Relaxed structures from a DFT study of Cu substituting for Al at the (112)[1-10] symmetric tilt grain boundary in θ-CuAl2

They can include metastable forms and reference structures, such as a clean host or a free molecule. Learned potentials proposed many of the starting structures, and made any amorphous part.

A periodic cell (Al91Cu47), relaxed in r2SCAN with the first 26 atoms held:
138
Lattice="8.4873 4.8752 0 0 9.7504 0 0 0 24.1337" pbc="T T T"
Cu 2.206 10.492 0.028
Al 5.259 6.214 0.235
Cu 5.397 8.657 0.212
Al 5.373 11.349 0.301
Al 1.018 3.475 0.866
Al 1.043 8.431 1.056
Cu 7.33 7.245 1.544
Cu 3.241 7.186 1.645
Cu 7.439 12.091 1.563
Cu 3.236 2.311 1.651
Al 3.938 4.649 1.85
Al 6.684 4.675 1.794
Al 3.839 9.618 1.832
Al 6.823 9.653 1.849
Cu 1.075 7.252 22.241
Cu 5.279 7.357 22.188
Al 4.603 9.841 22.171
Cu 5.276 12.266 22.185
Cu 1.073 2.346 22.286
Al 7.438 8.477 22.813
Al 7.352 13.242 23.09
Al 3.236 3.047 23.456
Al 3.141 7.976 23.458
Al 8.261 5.855 23.911
Al 8.46 10.733 23.936
Cu 2.489 5.522 24.067
Al 1.086 1.112 2.413
Al 1.127 5.885 2.4
Al 5.322 7.296 3.095
Al 5.345 12.131 3.08
Cu 7.45 6.044 3.748
Al 2.423 3.539 3.834
Cu 3.228 6.008 3.819
Al 2.44 8.41 3.832
Al 8.249 8.431 3.795
Cu 3.224 10.899 3.839
Cu 7.486 10.931 3.804
Al 8.251 13.331 3.777
Al 5.349 4.737 4.471
Al 5.351 9.614 4.477
Al 1.095 1.235 5.227
Al 1.113 6.103 5.235
Al 3.995 2.39 5.914
Cu 3.226 4.818 5.915
Cu 7.474 4.857 5.859
Al 3.994 7.258 5.908
Al 6.71 7.286 5.883
Cu 3.227 9.703 5.913
Cu 7.47 9.723 5.881
Al 6.707 12.172 5.881
Al 1.097 8.453 6.532
Al 1.103 3.576 6.55
Al 5.355 4.957 7.302
Al 5.351 9.777 7.32
Al 8.28 11.036 7.935
Cu 3.237 3.644 8.021
Al 2.457 6.08 8.005
Al 8.255 6.14 7.967
Cu 3.227 8.488 7.987
Cu 7.481 8.518 7.966
Al 2.444 10.97 7.993
Cu 7.465 13.424 7.969
Al 5.357 12.144 8.634
Al 5.348 7.26 8.745
Al 1.103 8.699 9.31
Al 1.093 3.715 9.35
Al 6.723 5.003 9.916
Al 6.783 9.891 9.85
Al 3.938 9.704 10.006
Cu 3.226 2.376 10.122
Al 3.875 4.827 10.138
Cu 3.176 7.288 10.127
Cu 7.425 7.38 10.219
Cu 7.412 12.29 10.223
Al 1.04 6.163 10.771
Al 1.159 1.393 11.011
Cu 5.308 6.464 11.358
Al 5.252 11.541 11.41
Al 0.273 8.773 11.84
Al 0.01 3.928 11.883
Cu 5.914 8.97 11.885
Cu 6.334 4.039 12.11
Cu 3.066 5.955 12.294
Al 3.294 8.367 12.301
Al 3.1 3.258 12.375
Al 7.359 6.281 12.804
Al 7.457 11.136 12.978
Cu 1.014 2.5 13.614
Cu 1.165 7.376 13.611
Cu 5.241 7.414 13.7
Cu 5.25 12.301 13.732
Al 4.699 5.003 13.822
Al 1.849 9.942 13.848
Al 1.651 4.954 13.912
Al 4.604 9.954 13.881
Al 7.355 8.679 14.447
Al 7.408 13.604 14.445
Al 3.136 2.491 15.135
Al 3.17 7.319 15.141
Al 0.232 1.287 15.811
Al 0.241 6.195 15.841
Cu 1.034 8.587 15.795
Cu 0.993 3.683 15.858
Cu 5.263 3.737 15.885
Al 6.038 6.207 15.879
Cu 5.261 8.61 15.869
Al 6.065 11.088 15.883
Al 3.131 5.001 16.526
Al 3.139 9.883 16.514
Al 7.371 8.526 17.284
Al 7.391 13.402 17.268
Al 1.782 2.456 17.928
Cu 1.013 4.902 17.929
Al 1.776 7.341 17.916
Cu 1.015 9.776 17.905
Cu 5.255 4.927 17.965
Al 4.493 7.37 17.955
Cu 5.258 9.814 17.963
Al 4.489 12.244 17.959
Al 7.384 6.176 18.579
Al 7.384 11.057 18.588
Al 3.131 9.723 19.346
Al 3.135 4.846 19.364
Cu 1.006 1.226 20.009
Al 0.205 3.606 19.99
Al 6.038 3.674 20.046
Cu 1.005 6.108 20.009
Cu 5.261 6.144 20.048
Al 0.218 8.494 19.989
Al 6.028 8.561 20.06
Cu 5.259 11.005 20.065
Al 3.128 2.495 20.687
Al 3.132 7.385 20.681
Al 7.385 5.942 21.373
Al 7.395 10.927 21.397
Al 1.726 4.747 21.909
Al 1.755 9.655 21.921
Al 4.547 4.926 22.076

A periodic cell (Al91Cu47), relaxed in r2SCAN with the first 26 atoms held:
138
Lattice="8.4873 4.8752 0 0 9.7504 0 0 0 24.1337" pbc="T T T"
Cu 2.206 10.492 0.028
Al 5.259 6.214 0.235
Cu 5.397 8.657 0.212
Al 5.373 11.349 0.301
Al 1.018 3.475 0.866
Al 1.043 8.431 1.056
Cu 7.33 7.245 1.544
Cu 3.241 7.186 1.645
Cu 7.439 12.091 1.563
Cu 3.236 2.311 1.651
Al 3.938 4.649 1.85
Al 6.684 4.675 1.794
Al 3.839 9.618 1.832
Al 6.823 9.653 1.849
Cu 1.075 7.252 22.241
Cu 5.279 7.357 22.188
Al 4.603 9.841 22.171
Cu 5.276 12.266 22.185
Cu 1.073 2.346 22.286
Al 7.438 8.477 22.813
Al 7.352 13.242 23.09
Al 3.236 3.047 23.456
Al 3.141 7.976 23.458
Al 8.261 5.855 23.911
Al 8.46 10.733 23.936
Cu 2.489 5.522 24.067
Al 1.082 1.113 2.412
Al 1.126 5.886 2.4
Al 5.32 7.293 3.095
Al 5.343 12.127 3.08
Cu 7.447 6.039 3.749
Al 2.418 3.535 3.833
Cu 3.225 6.001 3.821
Al 2.436 8.405 3.829
Al 8.245 8.426 3.798
Cu 3.216 10.896 3.837
Cu 7.482 10.925 3.805
Al 8.249 13.327 3.775
Al 5.342 4.732 4.468
Al 5.344 9.61 4.478
Al 1.089 1.23 5.228
Al 1.106 6.091 5.235
Al 3.983 2.378 5.917
Cu 3.212 4.806 5.92
Cu 7.468 4.848 5.856
Al 3.985 7.247 5.907
Al 6.712 7.28 5.883
Cu 3.221 9.693 5.907
Cu 7.462 9.713 5.882
Al 6.694 12.161 5.878
Al 1.097 8.44 6.525
Al 1.085 3.57 6.577
Al 5.339 4.904 7.29
Al 5.354 9.784 7.325
Al 8.257 11.021 7.942
Cu 3.199 3.622 8.021
Al 2.429 6.07 8.007
Al 8.259 6.136 7.962
Cu 3.226 8.482 7.991
Cu 7.47 8.526 7.985
Al 2.446 10.95 7.996
Cu 7.472 13.4 7.95
Al 5.355 7.241 8.623
Al 5.351 12.126 8.634
Al 1.104 8.702 9.314
Al 1.058 3.708 9.438
Al 6.674 4.96 9.848
Al 4.03 9.697 9.983
Al 6.941 9.87 9.982
Cu 3.207 2.354 10.127
Al 3.83 4.794 10.116
Cu 3.177 7.276 10.124
Cu 7.402 7.334 10.212
Cu 7.423 12.31 10.226
Al 1.033 6.13 10.856
Al 1.135 1.494 11.145
Al 5.297 6.647 11.373
Al 5.248 11.601 11.387
Al 0.254 8.816 11.824
Cu 8.431 8.859 11.898
Cu 5.864 9.101 11.966
Cu 6.312 4.122 12.107
Cu 3.092 6 12.335
Al 3.228 8.444 12.288
Al 3.1 3.297 12.374
Al 7.46 11.13 12.888
Al 7.44 6.265 12.971
Cu 1.049 2.511 13.624
Cu 1.148 7.413 13.598
Al 1.447 4.959 13.729
Cu 5.234 7.428 13.702
Cu 5.261 12.319 13.719
Al 4.659 5.003 13.89
Al 1.815 9.959 13.865
Al 4.546 9.987 13.926
Al 7.362 8.719 14.379
Al 7.407 13.557 14.45
Al 3.142 2.514 15.136
Al 3.162 7.331 15.137
Al 0.232 1.318 15.813
Cu 1.015 3.726 15.82
Al 0.271 6.201 15.821
Cu 1.035 8.597 15.801
Cu 5.273 3.738 15.897
Al 6.048 6.222 15.89
Cu 5.273 8.625 15.867
Al 6.088 11.096 15.887
Al 3.144 5.024 16.522
Al 3.147 9.897 16.52
Al 7.389 8.54 17.249
Al 7.399 13.409 17.276
Al 1.781 2.473 17.913
Cu 1.023 4.912 17.917
Al 1.782 7.351 17.915
Cu 1.02 9.792 17.9
Cu 5.266 4.936 17.972
Al 4.497 7.377 17.955
Cu 5.27 9.819 17.965
Al 4.495 12.251 17.963
Al 7.39 6.195 18.578
Al 7.393 11.061 18.584
Al 3.136 9.727 19.348
Al 3.143 4.854 19.36
Cu 1.011 1.234 20.005
Al 0.209 3.614 19.98
Cu 1.01 6.111 20.004
Al 0.224 8.498 19.987
Al 6.046 3.679 20.05
Cu 5.267 6.151 20.051
Al 6.032 8.565 20.061
Cu 5.264 11.008 20.066
Al 3.131 2.5 20.685
Al 3.135 7.392 20.681
Al 7.39 5.944 21.372
Al 7.4 10.929 21.394
Al 1.727 4.749 21.906
Al 1.755 9.657 21.92
Al 4.548 4.927 22.076

A periodic cell (Al91Cu47), relaxed in r2SCAN with the first 26 atoms held:
138
Lattice="8.4873 4.8752 0 0 9.7504 0 0 0 24.1337" pbc="T T T"
Cu 2.206 10.492 0.028
Al 5.259 6.214 0.235
Cu 5.397 8.657 0.212
Al 5.373 11.349 0.301
Al 1.018 3.475 0.866
Al 1.043 8.431 1.056
Cu 7.33 7.245 1.544
Cu 3.241 7.186 1.645
Cu 7.439 12.091 1.563
Cu 3.236 2.311 1.651
Al 3.938 4.649 1.85
Al 6.684 4.675 1.794
Al 3.839 9.618 1.832
Al 6.823 9.653 1.849
Cu 1.075 7.252 22.241
Cu 5.279 7.357 22.188
Al 4.603 9.841 22.171
Cu 5.276 12.266 22.185
Cu 1.073 2.346 22.286
Al 7.438 8.477 22.813
Al 7.352 13.242 23.09
Al 3.236 3.047 23.456
Al 3.141 7.976 23.458
Al 8.261 5.855 23.911
Al 8.46 10.733 23.936
Cu 2.489 5.522 24.067
Al 1.087 1.112 2.413
Al 1.129 5.886 2.4
Al 5.324 7.297 3.093
Al 5.346 12.13 3.079
Cu 7.453 6.042 3.75
Al 2.426 3.538 3.834
Cu 3.233 6.007 3.818
Al 2.443 8.409 3.835
Al 8.253 8.432 3.79
Cu 3.225 10.898 3.838
Cu 7.49 10.933 3.803
Al 8.257 13.332 3.777
Al 5.355 4.734 4.472
Al 5.355 9.616 4.473
Al 1.099 1.233 5.229
Al 1.121 6.107 5.234
Al 4.004 2.384 5.912
Cu 3.237 4.816 5.913
Cu 7.482 4.85 5.859
Al 4 7.257 5.904
Al 6.72 7.29 5.875
Cu 3.231 9.701 5.909
Cu 7.481 9.732 5.878
Al 6.721 12.175 5.892
Al 1.115 3.576 6.544
Al 1.104 8.455 6.555
Al 5.375 4.915 7.31
Al 5.357 9.796 7.31
Al 8.268 6.145 7.942
Cu 3.248 3.633 8.014
Al 2.476 6.072 8.002
Cu 3.23 8.49 7.988
Cu 7.505 8.54 7.953
Al 2.451 10.958 8.001
Al 8.296 11.042 7.957
Cu 7.485 13.428 7.988
Al 5.387 7.248 8.606
Al 5.384 12.148 8.639
Al 1.12 3.778 9.366
Al 1.122 8.668 9.371
Al 6.769 9.888 9.857
Al 6.981 4.98 10.04
Al 3.983 9.703 9.994
Cu 3.217 2.377 10.12
Al 3.976 4.787 10.106
Cu 3.255 7.25 10.101
Cu 7.444 7.422 10.166
Cu 7.451 12.255 10.241
Al 1.098 6.238 10.92
Al 1.131 1.379 11.019
Al 5.381 6.702 11.361
Al 5.235 11.589 11.39
Cu 0.399 8.869 11.76
Al 0.036 3.921 11.871
Cu 6.009 9.153 12.036
Cu 6.431 3.976 12.168
Al 3.094 8.432 12.237
Cu 3.186 5.989 12.318
Al 3.106 3.281 12.368
Al 7.467 11.211 12.851
Al 7.47 6.147 13.057
Cu 1.027 2.555 13.63
Cu 1.136 7.352 13.589
Cu 5.228 7.431 13.68
Cu 5.229 12.272 13.735
Al 4.757 4.974 13.842
Al 1.665 9.927 13.782
Al 1.688 4.98 13.906
Al 4.447 9.95 13.906
Al 7.33 8.749 14.43
Al 7.42 13.499 14.474
Al 3.124 2.489 15.139
Al 3.151 7.322 15.117
Al 0.23 1.298 15.827
Al 0.219 6.194 15.824
Cu 1.031 8.576 15.797
Cu 0.984 3.703 15.85
Cu 5.259 3.728 15.898
Al 6.038 6.214 15.886
Cu 5.236 8.607 15.864
Al 6.033 11.071 15.881
Al 3.133 5.012 16.525
Al 3.12 9.882 16.512
Al 7.355 8.53 17.272
Al 7.385 13.396 17.279
Al 1.777 2.462 17.923
Cu 1.005 4.905 17.922
Al 1.765 7.339 17.912
Cu 1.006 9.777 17.904
Cu 5.253 4.929 17.97
Al 4.481 7.368 17.957
Cu 5.246 9.809 17.968
Al 4.482 12.242 17.966
Al 7.379 6.184 18.581
Al 7.376 11.049 18.587
Al 3.124 9.724 19.347
Al 3.13 4.848 19.363
Cu 1.002 1.227 20.006
Al 0.202 3.606 19.989
Al 6.035 3.675 20.049
Cu 0.998 6.108 20.006
Cu 5.258 6.144 20.05
Al 0.215 8.494 19.991
Al 6.026 8.559 20.058
Cu 5.256 11.005 20.068
Al 3.126 2.498 20.686
Al 3.128 7.386 20.68
Al 7.384 5.943 21.373
Al 7.393 10.927 21.397
Al 1.724 4.748 21.907
Al 1.754 9.655 21.92
Al 4.544 4.926 22.077

A periodic cell (Al91Cu47), relaxed in r2SCAN with the first 26 atoms held:
138
Lattice="8.4873 4.8752 0 0 9.7504 0 0 0 24.1337" pbc="T T T"
Cu 2.206 10.492 0.028
Al 5.259 6.214 0.235
Cu 5.397 8.657 0.212
Al 5.373 11.349 0.301
Al 1.018 3.475 0.866
Al 1.043 8.431 1.056
Cu 7.33 7.245 1.544
Cu 3.241 7.186 1.645
Cu 7.439 12.091 1.563
Cu 3.236 2.311 1.651
Al 3.938 4.649 1.85
Al 6.684 4.675 1.794
Al 3.839 9.618 1.832
Al 6.823 9.653 1.849
Cu 1.075 7.252 22.241
Cu 5.279 7.357 22.188
Al 4.603 9.841 22.171
Cu 5.276 12.266 22.185
Cu 1.073 2.346 22.286
Al 7.438 8.477 22.813
Al 7.352 13.242 23.09
Al 3.236 3.047 23.456
Al 3.141 7.976 23.458
Al 8.261 5.855 23.911
Al 8.46 10.733 23.936
Cu 2.489 5.522 24.067
Al 1.084 1.113 2.412
Al 1.13 5.886 2.4
Al 5.322 7.302 3.094
Al 5.345 12.132 3.081
Cu 7.448 6.046 3.747
Al 2.422 3.541 3.833
Cu 3.232 6.011 3.822
Al 2.441 8.413 3.835
Al 8.247 8.435 3.798
Cu 3.22 10.901 3.837
Cu 7.489 10.935 3.803
Al 8.252 13.335 3.778
Al 5.35 4.739 4.469
Al 5.35 9.619 4.479
Al 1.094 1.239 5.228
Al 1.114 6.112 5.234
Al 3.998 2.393 5.91
Cu 3.226 4.825 5.917
Cu 7.474 4.859 5.856
Al 3.994 7.268 5.913
Al 6.713 7.297 5.879
Cu 3.229 9.707 5.912
Cu 7.469 9.737 5.883
Al 6.703 12.176 5.884
Al 1.093 3.586 6.542
Al 1.107 8.459 6.542
Al 5.356 4.916 7.306
Al 5.349 9.844 7.322
Al 8.268 6.164 7.937
Cu 3.229 3.637 8.003
Al 2.454 6.092 8.005
Cu 3.239 8.516 8.009
Cu 7.465 8.556 7.979
Al 2.451 10.967 7.99
Al 8.26 11.034 7.96
Cu 7.478 13.416 7.956
Al 5.357 7.266 8.632
Al 5.344 12.156 8.753
Al 1.091 3.721 9.335
Al 1.108 8.719 9.329
Al 6.768 5.003 9.867
Al 6.73 9.925 9.909
Cu 3.174 2.384 10.101
Al 3.905 4.775 10.101
Cu 3.224 7.285 10.123
Al 3.905 9.753 10.091
Cu 7.407 7.41 10.205
Cu 7.443 12.304 10.212
Al 1.06 6.182 10.735
Al 1.13 1.403 11.046
Al 5.336 6.637 11.402
Cu 5.237 11.41 11.385
Al 0.114 3.923 11.87
Al 0.189 8.792 11.862
Cu 6.185 4.057 12.018
Cu 6.112 9.003 12.051
Cu 3.082 5.918 12.243
Al 3.196 8.351 12.326
Al 3.24 3.173 12.359
Al 7.362 11.204 12.729
Al 7.439 6.183 13.098
Cu 1.072 2.517 13.619
Cu 1.109 7.323 13.589
Cu 5.249 7.419 13.729
Cu 5.266 12.297 13.737
Al 4.578 9.976 13.829
Al 1.743 4.93 13.935
Al 4.661 4.994 13.883
Al 1.808 9.928 13.861
Al 7.367 8.772 14.432
Al 7.4 13.478 14.445
Al 3.153 2.482 15.141
Al 3.153 7.323 15.141
Al 0.234 1.28 15.819
Al 0.24 6.172 15.83
Cu 1.028 8.564 15.797
Cu 0.993 3.675 15.857
Cu 5.274 3.722 15.896
Al 6.046 6.212 15.887
Cu 5.253 8.621 15.87
Al 6.055 11.074 15.884
Al 3.138 5.001 16.529
Al 3.133 9.87 16.513
Al 7.367 8.524 17.274
Al 7.393 13.392 17.276
Al 1.784 2.45 17.926
Cu 1.016 4.896 17.927
Al 1.775 7.332 17.919
Cu 1.012 9.768 17.904
Cu 5.258 4.927 17.964
Al 4.489 7.369 17.959
Cu 5.254 9.81 17.968
Al 4.492 12.242 17.964
Al 7.384 6.177 18.58
Al 7.385 11.045 18.588
Al 3.128 9.72 19.347
Al 3.138 4.843 19.364
Cu 1.004 1.223 20.007
Al 0.203 3.604 19.988
Al 6.041 3.674 20.048
Cu 1.006 6.103 20.009
Cu 5.261 6.142 20.048
Al 0.22 8.489 19.992
Al 6.027 8.558 20.061
Cu 5.261 11.003 20.067
Al 3.127 2.492 20.686
Al 3.133 7.383 20.681
Al 7.385 5.94 21.374
Al 7.397 10.927 21.397
Al 1.727 4.745 21.909
Al 1.755 9.654 21.921
Al 4.551 4.926 22.078

A periodic cell (Al91Cu47), relaxed in r2SCAN with the first 26 atoms held:
138
Lattice="8.4873 4.8752 0 0 9.7504 0 0 0 24.1337" pbc="T T T"
Cu 2.206 10.492 0.028
Al 5.259 6.214 0.235
Cu 5.397 8.657 0.212
Al 5.373 11.349 0.301
Al 1.018 3.475 0.866
Al 1.043 8.431 1.056
Cu 7.33 7.245 1.544
Cu 3.241 7.186 1.645
Cu 7.439 12.091 1.563
Cu 3.236 2.311 1.651
Al 3.938 4.649 1.85
Al 6.684 4.675 1.794
Al 3.839 9.618 1.832
Al 6.823 9.653 1.849
Cu 1.075 7.252 22.241
Cu 5.279 7.357 22.188
Al 4.603 9.841 22.171
Cu 5.276 12.266 22.185
Cu 1.073 2.346 22.286
Al 7.438 8.477 22.813
Al 7.352 13.242 23.09
Al 3.236 3.047 23.456
Al 3.141 7.976 23.458
Al 8.261 5.855 23.911
Al 8.46 10.733 23.936
Cu 2.489 5.522 24.067
Al 1.085 1.111 2.412
Al 1.128 5.884 2.399
Al 5.32 7.298 3.092
Al 5.342 12.13 3.078
Cu 7.447 6.045 3.745
Al 2.421 3.54 3.831
Cu 3.228 6.009 3.822
Al 2.438 8.411 3.834
Al 8.248 8.432 3.792
Cu 3.219 10.898 3.841
Cu 7.485 10.933 3.799
Al 8.25 13.332 3.774
Al 5.343 4.737 4.466
Al 5.345 9.617 4.475
Al 1.09 1.235 5.226
Al 1.109 6.104 5.229
Cu 7.466 4.857 5.85
Al 3.984 2.39 5.912
Cu 3.218 4.823 5.919
Al 3.979 7.265 5.918
Al 6.701 7.288 5.871
Cu 3.219 9.702 5.92
Cu 7.465 9.727 5.873
Al 6.695 12.172 5.872
Al 1.09 3.573 6.538
Al 1.097 8.45 6.519
Al 5.346 4.928 7.297
Al 5.34 9.799 7.31
Al 8.268 11.031 7.935
Cu 3.214 3.632 8.008
Al 2.45 6.091 8.014
Al 8.251 6.141 7.958
Cu 3.234 8.519 8.029
Cu 7.463 8.525 7.954
Al 2.454 10.96 8.018
Cu 7.46 13.419 7.95
Al 5.328 7.256 8.634
Al 5.346 12.148 8.62
Al 1.072 3.703 9.33
Al 1.083 8.702 9.267
Al 6.702 9.896 9.826
Al 6.686 4.989 9.891
Cu 3.211 2.385 10.125
Al 3.851 4.82 10.112
Cu 3.151 7.282 10.148
Cu 7.378 7.388 10.196
Al 3.804 9.677 10.229
Cu 7.423 12.297 10.213
Al 1.038 6.129 10.722
Al 1.125 1.401 10.987
Al 5.262 6.741 11.401
Al 5.255 11.619 11.38
Al 0.388 8.735 11.795
Al 0.027 3.905 11.867
Cu 5.995 9.128 11.99
Cu 6.416 4.059 12.132
Cu 3.061 5.986 12.292
Al 3.112 3.296 12.369
Cu 3.302 8.429 12.419
Al 7.469 11.17 12.907
Al 7.465 6.199 13.003
Cu 1.058 2.519 13.619
Cu 1.143 7.356 13.626
Cu 5.328 7.432 13.732
Cu 5.259 12.314 13.718
Al 4.697 5.019 13.848
Al 1.851 9.903 13.802
Al 1.672 4.965 13.926
Al 4.545 9.948 13.876
Al 7.379 8.739 14.453
Al 7.427 13.537 14.469
Al 3.193 7.362 15.049
Al 3.153 2.48 15.126
Al 0.268 1.274 15.795
Al 0.231 6.193 15.846
Cu 1.048 8.574 15.805
Cu 1.011 3.682 15.861
Cu 5.269 3.739 15.889
Al 6.068 6.212 15.892
Cu 5.277 8.619 15.884
Al 6.047 11.086 15.877
Al 3.148 5.042 16.51
Al 3.147 9.87 16.515
Al 7.383 8.528 17.288
Al 7.397 13.402 17.276
Al 1.792 2.455 17.929
Cu 1.027 4.905 17.924
Al 1.788 7.341 17.921
Cu 1.021 9.774 17.906
Cu 5.261 4.932 17.966
Al 4.5 7.373 17.958
Cu 5.266 9.816 17.974
Al 4.496 12.248 17.961
Al 7.391 6.178 18.581
Al 7.393 11.055 18.588
Al 3.136 9.722 19.347
Al 3.142 4.846 19.361
Cu 1.01 1.224 20.007
Al 0.212 3.606 19.986
Al 6.041 3.677 20.049
Cu 1.009 6.105 20.009
Cu 5.266 6.145 20.05
Al 0.222 8.491 19.991
Al 6.035 8.56 20.065
Cu 5.263 11.007 20.068
Al 3.129 2.497 20.686
Al 3.134 7.383 20.68
Al 7.389 5.944 21.373
Al 7.399 10.928 21.397
Al 1.729 4.746 21.909
Al 1.755 9.655 21.922
Al 4.549 4.926 22.077

A periodic cell (Al91Cu47), relaxed in r2SCAN with the first 26 atoms held:
138
Lattice="8.4873 4.8752 0 0 9.7504 0 0 0 24.1337" pbc="T T T"
Cu 2.206 10.492 0.028
Al 5.259 6.214 0.235
Cu 5.397 8.657 0.212
Al 5.373 11.349 0.301
Al 1.018 3.475 0.866
Al 1.043 8.431 1.056
Cu 7.33 7.245 1.544
Cu 3.241 7.186 1.645
Cu 7.439 12.091 1.563
Cu 3.236 2.311 1.651
Al 3.938 4.649 1.85
Al 6.684 4.675 1.794
Al 3.839 9.618 1.832
Al 6.823 9.653 1.849
Cu 1.075 7.252 22.241
Cu 5.279 7.357 22.188
Al 4.603 9.841 22.171
Cu 5.276 12.266 22.185
Cu 1.073 2.346 22.286
Al 7.438 8.477 22.813
Al 7.352 13.242 23.09
Al 3.236 3.047 23.456
Al 3.141 7.976 23.458
Al 8.261 5.855 23.911
Al 8.46 10.733 23.936
Cu 2.489 5.522 24.067
Al 1.083 1.112 2.41
Al 1.126 5.885 2.398
Al 5.322 7.289 3.096
Al 5.343 12.127 3.079
Cu 7.451 6.033 3.748
Al 2.419 3.534 3.831
Cu 3.227 6.001 3.818
Al 2.438 8.405 3.826
Al 8.247 8.422 3.794
Cu 3.219 10.896 3.836
Cu 7.483 10.926 3.806
Al 8.251 13.323 3.778
Al 5.351 4.729 4.469
Al 5.346 9.611 4.474
Al 1.094 1.222 5.225
Al 1.11 6.093 5.231
Al 3.979 2.376 5.916
Cu 3.227 4.811 5.91
Cu 7.477 4.836 5.86
Al 3.995 7.251 5.894
Al 6.719 7.269 5.877
Cu 3.218 9.694 5.901
Cu 7.463 9.714 5.877
Al 6.697 12.156 5.89
Al 1.103 3.566 6.54
Al 1.102 8.438 6.54
Al 5.361 4.922 7.298
Al 5.331 9.779 7.306
Al 8.314 6.129 7.94
Cu 3.23 3.64 8.002
Al 2.436 6.074 7.993
Cu 3.223 8.46 7.961
Cu 7.487 8.511 7.954
Al 8.251 11.009 7.961
Cu 7.483 13.394 7.968
Al 2.524 10.93 8.057
Al 5.348 7.273 8.636
Al 5.328 12.123 8.661
Al 1.092 3.755 9.34
Al 1.15 8.715 9.331
Al 6.699 9.854 9.841
Al 6.736 4.989 9.851
Cu 4.075 9.773 9.891
Cu 3.191 2.447 10.127
Al 3.867 4.834 10.124
Cu 3.22 7.279 10.09
Cu 7.426 7.383 10.184
Cu 7.391 12.264 10.235
Al 1.077 6.193 10.81
Al 1.158 1.397 11.002
Al 5.343 6.675 11.38
Al 5.139 11.451 11.406
Al 0.206 8.803 11.827
Al 0.043 3.916 11.858
Cu 6.236 4.096 12.044
Cu 6.036 9.094 12.034
Al 3.31 8.643 12.098
Al 3.123 3.313 12.372
Cu 3.114 6.171 12.363
Al 7.443 11.197 12.858
Al 7.448 6.218 13.067
Cu 1.051 2.562 13.629
Cu 1.128 7.412 13.589
Cu 5.239 7.454 13.699
Cu 5.241 12.325 13.71
Al 1.806 9.961 13.821
Al 1.659 5.011 13.881
Al 4.667 5.028 13.87
Al 4.547 9.988 13.943
Al 7.354 8.764 14.446
Al 7.393 13.533 14.447
Al 3.138 2.522 15.146
Al 3.155 7.354 15.089
Al 0.242 1.323 15.811
Cu 0.999 3.732 15.848
Al 0.237 6.221 15.836
Cu 1.036 8.608 15.784
Cu 5.262 3.757 15.888
Al 6.052 6.235 15.88
Cu 5.256 8.629 15.879
Al 6.064 11.114 15.896
Al 3.137 5.05 16.52
Al 3.136 9.904 16.515
Al 7.374 8.546 17.28
Al 7.393 13.419 17.267
Al 1.781 2.482 17.923
Cu 1.016 4.926 17.926
Al 1.775 7.361 17.913
Cu 1.014 9.796 17.895
Cu 5.26 4.948 17.965
Al 4.489 7.386 17.959
Cu 5.256 9.831 17.969
Al 4.488 12.265 17.961
Al 7.386 6.199 18.579
Al 7.385 11.074 18.589
Al 3.13 9.73 19.35
Al 3.137 4.857 19.362
Cu 1.008 1.237 20.004
Al 0.207 3.618 19.986
Al 6.04 3.685 20.047
Cu 1.007 6.12 20.009
Cu 5.263 6.154 20.048
Al 0.22 8.505 19.987
Al 6.03 8.57 20.062
Cu 5.259 11.015 20.067
Al 3.127 2.505 20.687
Al 3.133 7.394 20.683
Al 7.388 5.942 21.371
Al 7.397 10.928 21.397
Al 1.73 4.75 21.906
Al 1.755 9.658 21.919
Al 4.548 4.928 22.076
